Relaxed crystal structures

NaCrHfTe4 (Cm), relaxed in r2SCAN:
{"group": "Cm", "cell": {"a": 15.784, "b": 4.049, "c": 6.923, "beta": 96.81}, "sites": [["Na", "2a", 0, 0, 0], ["Cr", "2a", 0.2484, 0, 0.1164], ["Hf", "2a", 0.7473, 0, 0.5893], ["Te", "2a", 0.1377, 0, 0.4065], ["Te", "2a", 0.3496, 0, 0.8124], ["Te", "2a", 0.6507, 0, 0.9253], ["Te", "2a", 0.8536, 0, 0.292]]}

AuCrTe4 (P2/m), relaxed in r2SCAN:
{"group": "P2/m", "cell": {"a": 5.617, "b": 4.039, "c": 7.593, "beta": 88.92}, "sites": [["Cr", "1a", 0, 0, 0], ["Au", "1f", 0, 0.5, 0.5], ["Te", "2n", 0.2976, 0.5, 0.1155], ["Te", "2m", 0.7874, 0, 0.3293]]}

FeCr2Te4 (C2/m), relaxed in r2SCAN:
{"group": "I2/m", "cell": {"a": 6.974, "b": 4.09, "c": 11.995, "beta": 89.53}, "sites": [["Fe", "2a", 0, 0, 0], ["Cr", "4i", 0.9907, 0, 0.2518], ["Te", "4i", 0.3337, 0, 0.3718], ["Te", "4i", 0.3341, 0, 0.8744]]}

Rb2CrTe2 (Ibam), relaxed in r2SCAN:
{"group": "Ibam", "cell": {"a": 7.569, "b": 14.909, "c": 7.091}, "sites": [["Cr", "4a", 0, 0, 0.25], ["Te", "8j", 0.1772, 0.1078, 0], ["Rb", "8j", 0.1704, 0.3574, 0]]}

RbMnCrTe2 (I-4m2), relaxed in r2SCAN:
{"group": "I-4m2", "cell": {"a": 4.421, "c": 15.413}, "sites": [["Rb", "2a", 0, 0, 0], ["Mn", "2c", 0, 0.5, 0.25], ["Cr", "2d", 0, 0.5, 0.75], ["Te", "4e", 0, 0, 0.3575]]}

KCrTe (P4/nmm), relaxed in r2SCAN:
{"group": "P4/nmm", "origin": 2, "cell": {"a": 4.697, "c": 8.034}, "sites": [["Cr", "2a", 0.75, 0.25, 0], ["Te", "2c", 0.25, 0.25, 0.2002], ["K", "2c", 0.25, 0.25, 0.6603]]}

KMnCrTe2 (I-4m2), relaxed in r2SCAN:
{"group": "I-4m2", "cell": {"a": 4.373, "c": 15.117}, "sites": [["K", "2a", 0, 0, 0], ["Mn", "2c", 0, 0.5, 0.25], ["Cr", "2d", 0, 0.5, 0.75], ["Te", "4e", 0, 0, 0.3613]]}

TlMnCrTe2 (I-4m2), relaxed in r2SCAN:
{"group": "I-4m2", "cell": {"a": 4.343, "c": 15.024}, "sites": [["Tl", "2a", 0, 0, 0], ["Mn", "2c", 0, 0.5, 0.25], ["Cr", "2d", 0, 0.5, 0.75], ["Te", "4e", 0, 0, 0.3629]]}

NaMnCrTe2 (P-4m2), relaxed in r2SCAN:
{"group": "P-4m2", "cell": {"a": 4.459, "c": 7.549}, "sites": [["Cr", "1a", 0, 0, 0], ["Mn", "1b", 0.5, 0.5, 0], ["Na", "1d", 0, 0, 0.5], ["Te", "2g", 0, 0.5, 0.2155]]}

KMnCrTe2 (Cccm), relaxed in r2SCAN:
{"group": "Cccm", "cell": {"a": 6.111, "b": 15.078, "c": 6.285}, "sites": [["Mn", "4a", 0, 0, 0.25], ["Cr", "4b", 0, 0.5, 0.25], ["K", "4f", 0.25, 0.75, 0], ["Te", "8l", 0.2429, 0.1111, 0]]}
